Relaxed structures from a DFT study of Br on Al's site in Al (Fm-3m)

They can include metastable forms and reference structures, such as a clean host or a free molecule. Learned potentials proposed many of the starting structures, and made any amorphous part.

A periodic cell (Al215Br), relaxed in r2SCAN:
216
Lattice="0 11.9864 11.9864 11.9864 0 11.9864 11.9864 11.9864 0" pbc="T T T"
Br 0 0 0
Al 2.068 2.068 0
Al 4.011 4.011 0
Al 5.993 5.993 0
Al 7.975 7.975 0
Al 9.918 9.918 0
Al 4.018 2.014 2.014
Al 2.014 4.018 2.014
Al 9.972 7.968 2.014
Al 7.968 9.972 2.014
Al 2.068 0 2.068
Al 0 2.068 2.068
Al 11.986 9.918 2.068
Al 9.918 11.986 2.068
Al 4.011 0 4.011
Al 2.014 2.014 4.018
Al 0 4.011 4.011
Al 4.005 4.005 4.005
Al 5.993 5.993 3.995
Al 7.982 7.982 4.005
Al 11.986 7.975 4.011
Al 9.972 9.972 4.018
Al 7.975 11.986 4.011
Al 11.986 11.986 3.968
Al 5.993 0 5.993
Al 5.993 3.995 5.993
Al 0 5.993 5.993
Al 3.995 5.993 5.993
Al 7.991 5.993 5.993
Al 11.986 5.993 5.993
Al 5.993 7.991 5.993
Al 9.989 7.989 5.999
Al 13.984 7.989 5.999
Al 7.989 9.989 5.999
Al 11.986 9.991 5.991
Al 15.984 9.989 5.999
Al 5.993 11.986 5.993
Al 9.991 11.986 5.991
Al 13.982 11.986 5.991
Al 7.989 13.984 5.999
Al 11.986 13.982 5.991
Al 15.984 13.984 5.999
Al 9.989 15.984 5.999
Al 13.984 15.984 5.999
Al 7.975 0 7.975
Al 9.972 2.014 7.968
Al 7.982 4.005 7.982
Al 11.986 4.011 7.975
Al 5.993 5.993 7.991
Al 9.989 5.999 7.989
Al 13.984 5.999 7.989
Al 0 7.975 7.975
Al 4.005 7.982 7.982
Al 7.992 7.992 7.992
Al 11.986 7.994 7.994
Al 15.981 7.992 7.992
Al 2.014 9.972 7.968
Al 5.999 9.989 7.989
Al 9.99 9.99 7.994
Al 13.983 9.99 7.994
Al 17.973 9.989 7.989
Al 4.011 11.986 7.975
Al 7.994 11.986 7.994
Al 11.986 11.986 7.988
Al 15.979 11.986 7.994
Al 5.999 13.984 7.989
Al 9.99 13.983 7.994
Al 13.983 13.983 7.994
Al 17.973 13.984 7.989
Al 7.992 15.981 7.992
Al 11.986 15.979 7.994
Al 15.981 15.981 7.992
Al 9.989 17.973 7.989
Al 13.984 17.973 7.989
Al 9.918 0 9.918
Al 11.986 2.068 9.918
Al 0 9.918 9.918
Al 2.068 11.986 9.918
Al 7.968 2.014 9.972
Al 9.972 4.018 9.972
Al 7.989 5.999 9.989
Al 11.986 5.991 9.991
Al 15.984 5.999 9.989
Al 2.014 7.968 9.972
Al 5.999 7.989 9.989
Al 9.99 7.994 9.99
Al 13.983 7.994 9.99
Al 17.973 7.989 9.989
Al 4.018 9.972 9.972
Al 7.994 9.99 9.99
Al 11.986 9.99 9.99
Al 15.979 9.99 9.99
Al 5.991 11.986 9.991
Al 9.99 11.986 9.99
Al 13.983 11.986 9.99
Al 17.982 11.986 9.991
Al 7.994 13.983 9.99
Al 11.986 13.983 9.99
Al 15.979 13.983 9.99
Al 5.999 15.984 9.989
Al 9.99 15.979 9.99
Al 13.983 15.979 9.99
Al 17.973 15.984 9.989
Al 7.989 17.973 9.989
Al 11.986 17.982 9.991
Al 15.984 17.973 9.989
Al 9.918 2.068 11.986
Al 7.975 4.011 11.986
Al 11.986 3.968 11.986
Al 5.993 5.993 11.986
Al 9.991 5.991 11.986
Al 13.982 5.991 11.986
Al 4.011 7.975 11.986
Al 7.994 7.994 11.986
Al 11.986 7.988 11.986
Al 15.979 7.994 11.986
Al 2.068 9.918 11.986
Al 5.991 9.991 11.986
Al 9.99 9.99 11.986
Al 13.983 9.99 11.986
Al 17.982 9.991 11.986
Al 3.968 11.986 11.986
Al 7.988 11.986 11.986
Al 11.986 11.986 11.986
Al 15.984 11.986 11.986
Al 20.005 11.986 11.986
Al 5.991 13.982 11.986
Al 9.99 13.983 11.986
Al 13.983 13.983 11.986
Al 17.982 13.982 11.986
Al 7.994 15.979 11.986
Al 11.986 15.984 11.986
Al 15.979 15.979 11.986
Al 9.991 17.982 11.986
Al 13.982 17.982 11.986
Al 11.986 20.005 11.986
Al 7.989 5.999 13.984
Al 11.986 5.991 13.982
Al 15.984 5.999 13.984
Al 5.999 7.989 13.984
Al 9.99 7.994 13.983
Al 13.983 7.994 13.983
Al 17.973 7.989 13.984
Al 7.994 9.99 13.983
Al 11.986 9.99 13.983
Al 15.979 9.99 13.983
Al 5.991 11.986 13.982
Al 9.99 11.986 13.983
Al 13.983 11.986 13.983
Al 17.982 11.986 13.982
Al 7.994 13.983 13.983
Al 11.986 13.983 13.983
Al 15.979 13.983 13.983
Al 19.954 14 14
Al 5.999 15.984 13.984
Al 9.99 15.979 13.983
Al 13.983 15.979 13.983
Al 17.973 15.984 13.984
Al 21.959 16.005 14
Al 7.989 17.973 13.984
Al 11.986 17.982 13.982
Al 15.984 17.973 13.984
Al 14 19.954 14
Al 16.005 21.959 14
Al 9.989 5.999 15.984
Al 13.984 5.999 15.984
Al 7.992 7.992 15.981
Al 11.986 7.994 15.979
Al 15.981 7.992 15.981
Al 5.999 9.989 15.984
Al 9.99 9.99 15.979
Al 13.983 9.99 15.979
Al 17.973 9.989 15.984
Al 7.994 11.986 15.979
Al 11.986 11.986 15.984
Al 15.979 11.986 15.979
Al 5.999 13.984 15.984
Al 9.99 13.983 15.979
Al 13.983 13.983 15.979
Al 17.973 13.984 15.984
Al 21.959 14 16.005
Al 7.992 15.981 15.981
Al 11.986 15.979 15.979
Al 15.981 15.981 15.981
Al 19.968 15.991 15.991
Al 9.989 17.973 15.984
Al 13.984 17.973 15.984
Al 17.98 17.98 15.982
Al 15.991 19.968 15.991
Al 14 21.959 16.005
Al 9.989 7.989 17.973
Al 13.984 7.989 17.973
Al 7.989 9.989 17.973
Al 11.986 9.991 17.982
Al 15.984 9.989 17.973
Al 9.991 11.986 17.982
Al 13.982 11.986 17.982
Al 7.989 13.984 17.973
Al 11.986 13.982 17.982
Al 15.984 13.984 17.973
Al 9.989 15.984 17.973
Al 13.984 15.984 17.973
Al 17.98 15.982 17.98
Al 15.982 17.98 17.98
Al 19.978 17.98 17.98
Al 17.98 19.978 17.98
Al 11.986 11.986 20.005
Al 14 14 19.954
Al 15.991 15.991 19.968
Al 17.98 17.98 19.978
Al 19.968 19.968 19.968
Al 21.959 21.959 19.954
Al 16.005 14 21.959
Al 14 16.005 21.959
Al 21.959 19.954 21.959
Al 19.954 21.959 21.959
